Relaxed structures: Fm-3m SrS(100) on Fd-3m Si(110)

6 cells of SrS(100) on 5 of Si(110), with [01-3] along [1-11]; the film is strained by +0.8% and −5.0% in the plane and +0.9% along its normal. The learned potential PET-MAD placed the film on the substrate, for up to three pairs of terminations. DFT then relaxed up to 6 Å on each side of the interface, with the rest of the substrate held and the rest of the film rigid, and the same atoms of each slab alone.

The interface (10 H, 36 S, 120 Si and 36 Sr atoms), relaxed in r2SCAN+rVV10:
202
Lattice="-7.6806 5.431 0 -3.8403 -10.862 0 0 0 53.76" pbc="T T F"
H -3.832 -8.639 6.662
H -9.589 -6.282 6.662
H -5.749 -6.282 6.662
H -7.672 -3.208 6.662
H -3.832 -3.208 6.662
H -9.589 -0.851 6.662
H -5.749 -0.851 6.662
H -1.909 -0.851 6.662
H -7.672 2.223 6.662
H -3.832 2.223 6.662
Si -3.832 -9.507 7.878
Si -9.593 -5.411 7.878
Si -5.753 -5.411 7.878
Si -1.913 -5.411 7.878
Si -7.672 -4.076 7.878
Si -3.832 -4.076 7.878
Si -5.753 0.02 7.878
Si -1.913 0.02 7.878
Si -7.672 1.355 7.878
Si -3.832 1.355 7.878
Si -7.675 -8.139 9.778
Si -3.834 -8.139 9.778
Si -9.594 -6.785 9.777
Si -5.754 -6.785 9.777
Si -7.675 -2.708 9.778
Si -3.834 -2.708 9.778
Si -9.594 -1.354 9.777
Si -5.754 -1.354 9.777
Si -1.913 -1.354 9.777
Si -7.675 2.723 9.778
Si -3.836 -9.503 11.691
Si -9.598 -5.427 11.692
Si -5.758 -5.427 11.692
Si -1.918 -5.427 11.692
Si -7.677 -4.072 11.691
Si -3.836 -4.072 11.691
Si -5.758 0.004 11.692
Si -1.918 0.004 11.692
Si -7.677 1.359 11.691
Si -3.836 1.359 11.691
Si -3.84 -8.147 13.605
Si -5.76 -6.789 13.605
Si -7.681 -2.716 13.605
Si -3.84 -2.716 13.605
Si -9.601 -1.358 13.605
Si -5.76 -1.358 13.605
Si -1.92 -1.358 13.605
Si -7.681 2.716 13.605
Si -3.84 2.716 13.605
Si -5.76 4.073 13.605
Si -3.84 -9.504 15.525
Si -9.601 -5.431 15.525
Si -5.76 -5.431 15.525
Si -1.92 -5.431 15.525
Si -7.681 -4.073 15.525
Si -3.84 -4.073 15.525
Si -5.76 0 15.525
Si -1.92 0 15.525
Si -7.681 1.358 15.525
Si -3.84 1.358 15.525
Si -3.84 -8.147 17.445
Si -5.76 -6.789 17.445
Si -7.681 -2.716 17.445
Si -3.84 -2.716 17.445
Si -9.601 -1.358 17.445
Si -5.76 -1.358 17.445
Si -1.92 -1.358 17.445
Si -7.681 2.716 17.445
Si -3.84 2.715 17.445
Si -5.76 4.073 17.445
Si -3.84 -9.504 19.366
Si -9.601 -5.431 19.366
Si -5.76 -5.431 19.366
Si -1.92 -5.431 19.366
Si -7.681 -4.073 19.366
Si -3.84 -4.073 19.366
Si -5.76 0 19.366
Si -1.92 0 19.366
Si -7.681 1.358 19.366
Si -3.84 1.358 19.366
Si -3.84 -8.147 21.286
Si -5.76 -6.789 21.286
Si -7.681 -2.716 21.286
Si -3.84 -2.716 21.286
Si -9.601 -1.358 21.286
Si -5.76 -1.358 21.286
Si -1.92 -1.358 21.286
Si -7.681 2.716 21.286
Si -3.84 2.715 21.286
Si -5.76 4.073 21.286
Si -3.84 -9.504 23.206
Si -9.601 -5.431 23.206
Si -5.76 -5.431 23.206
Si -1.92 -5.431 23.206
Si -7.681 -4.073 23.206
Si -3.84 -4.073 23.206
Si -5.76 0 23.206
Si -1.92 0 23.206
Si -7.681 1.358 23.206
Si -3.84 1.358 23.206
Si -7.694 -8.133 25.146
Si -3.835 -8.126 25.102
Si -5.75 -6.786 25.121
Si -7.675 -2.69 25.094
Si -3.85 -2.69 25.102
Si -1.913 -1.38 25.119
Si -9.59 -1.345 25.117
Si -5.783 4.068 25.113
Si -5.766 -1.321 25.215
Si -7.673 2.681 25.171
Si -3.863 -9.541 27.002
Si -9.596 -5.405 26.983
Si -5.723 -5.353 26.965
Si -1.927 -5.432 27.037
Si -7.678 -4.06 26.963
Si -3.787 -4.027 26.998
Si -1.93 -0.003 27.023
Si -3.877 1.28 27.076
Si -7.7 1.35 27.154
Si -5.811 -0.054 27.302
Si -3.866 -7.756 28.438
Si -7.621 -7.669 28.353
Si -9.527 -1.428 28.887
Si -9.578 -6.617 28.988
Si -5.747 -6.504 29.026
Si -7.77 -2.988 28.997
Si -3.768 -2.924 29.032
Si -1.999 -1.317 28.952
Si -7.682 2.848 28.995
Si -5.785 -1.755 29.095
S -1.938 -0.022 30.808
Sr -4.78 1.238 30.756
S -7.736 1.97 31.08
S -5.807 -1.383 31.427
Sr -6.8 -4.533 31.615
Sr -4.805 -7.975 31.841
Sr -8.819 -0.8 31.827
Sr -3.017 -2.628 31.911
Sr -6.635 4.663 31.924
S -9.7 -3.514 32.133
S -7.714 -7.313 32.152
S -3.92 -5.289 32.18
S -2.898 -2.555 34.909
Sr -5.824 -1.668 34.937
S -8.655 -0.738 34.924
S -6.861 4.65 34.938
S -4.864 -8.049 34.978
Sr -7.733 -7.119 34.98
Sr -3.924 -5.306 35.002
S -6.776 -4.367 34.96
Sr -9.643 -3.483 34.98
S -4.873 1.011 35.036
Sr -2.034 0.168 35.077
Sr -7.683 1.93 35.051
Sr -4.861 -8.012 38.007
S -7.742 -7.107 38.007
S -3.901 -5.296 38.007
Sr -6.782 -4.391 38.007
S -9.662 -3.486 38.007
Sr -2.941 -2.581 38.007
S -5.821 -1.676 38.007
Sr -8.702 -0.77 38.007
S -1.981 0.135 38.007
Sr -4.861 1.04 38.007
S -7.742 1.945 38.007
Sr -6.782 4.661 38.007
S -4.861 -8.012 41.046
Sr -7.742 -7.107 41.046
Sr -3.901 -5.296 41.046
S -6.782 -4.391 41.046
Sr -9.662 -3.486 41.046
S -2.941 -2.581 41.046
Sr -5.821 -1.676 41.046
S -8.702 -0.77 41.046
Sr -1.981 0.135 41.046
S -4.861 1.04 41.046
Sr -7.742 1.945 41.046
S -6.782 4.661 41.046
Sr -4.856 -8.012 44.085
S -7.738 -7.103 44.068
S -3.898 -5.292 44.068
Sr -6.776 -4.391 44.085
S -9.658 -3.482 44.068
Sr -2.935 -2.581 44.085
S -5.818 -1.672 44.068
Sr -8.696 -0.77 44.085
S -1.978 0.139 44.068
Sr -4.856 1.04 44.085
S -7.738 1.949 44.068
Sr -6.776 4.661 44.085
Sr -7.736 -7.107 47.05
Sr -3.895 -5.297 47.05
Sr -9.656 -3.487 47.05
Sr -5.816 -1.676 47.05
Sr -1.975 0.134 47.05
Sr -7.736 1.944 47.05
S -4.855 -8.011 47.096
S -6.775 -4.391 47.096
S -2.935 -2.58 47.096
S -8.696 -0.77 47.096
S -4.855 1.04 47.096
S -6.776 4.661 47.096

The strained slab of Fm-3m SrS(100) alone (36 S and 36 Sr atoms), relaxed in r2SCAN+rVV10:
72
Lattice="-7.6806 5.431 0 -3.8403 -10.862 0 0 0 28.8" pbc="T T F"
S -7.729 -7.079 6.831
S -3.888 -5.269 6.831
S -9.649 -3.459 6.831
S -5.808 -1.648 6.831
S -1.968 0.162 6.831
S -7.729 1.972 6.831
Sr -4.848 -7.985 6.878
Sr -6.768 -4.364 6.878
Sr -2.928 -2.554 6.878
Sr -8.688 -0.744 6.878
Sr -4.848 1.067 6.878
Sr -6.768 4.687 6.878
Sr -7.732 -7.078 9.841
Sr -3.891 -5.268 9.841
Sr -9.652 -3.458 9.841
Sr -5.812 -1.647 9.841
Sr -1.971 0.163 9.841
Sr -7.732 1.973 9.841
S -4.853 -7.982 9.859
S -6.773 -4.361 9.859
S -2.932 -2.551 9.859
S -8.693 -0.741 9.859
S -4.853 1.07 9.859
S -6.773 4.69 9.859
Sr -4.854 -7.983 12.88
S -7.734 -7.077 12.88
S -3.894 -5.267 12.88
Sr -6.774 -4.362 12.88
S -9.654 -3.457 12.88
Sr -2.934 -2.552 12.88
S -5.814 -1.646 12.88
Sr -8.694 -0.741 12.88
S -1.974 0.164 12.88
Sr -4.854 1.069 12.88
S -7.734 1.974 12.88
Sr -6.774 4.69 12.88
S -4.854 -7.983 15.918
Sr -7.734 -7.077 15.918
Sr -3.894 -5.267 15.918
S -6.774 -4.362 15.918
Sr -9.654 -3.457 15.918
S -2.934 -2.552 15.918
Sr -5.814 -1.646 15.918
S -8.694 -0.741 15.918
Sr -1.974 0.164 15.918
S -4.854 1.069 15.918
Sr -7.734 1.974 15.918
S -6.774 4.69 15.918
S -7.731 -7.074 18.94
S -3.89 -5.263 18.94
S -9.651 -3.453 18.94
S -5.81 -1.643 18.94
S -1.97 0.168 18.94
S -7.731 1.978 18.94
Sr -4.848 -7.983 18.958
Sr -6.768 -4.362 18.958
Sr -2.928 -2.552 18.958
Sr -8.688 -0.741 18.958
Sr -4.848 1.069 18.958
Sr -6.768 4.69 18.958
Sr -7.728 -7.078 21.923
Sr -3.888 -5.268 21.923
Sr -9.648 -3.457 21.923
Sr -5.808 -1.647 21.923
Sr -1.968 0.163 21.923
Sr -7.728 1.974 21.923
S -4.848 -7.982 21.969
S -6.768 -4.362 21.969
S -2.928 -2.551 21.969
S -8.688 -0.741 21.969
S -4.848 1.07 21.969
S -6.768 4.69 21.969
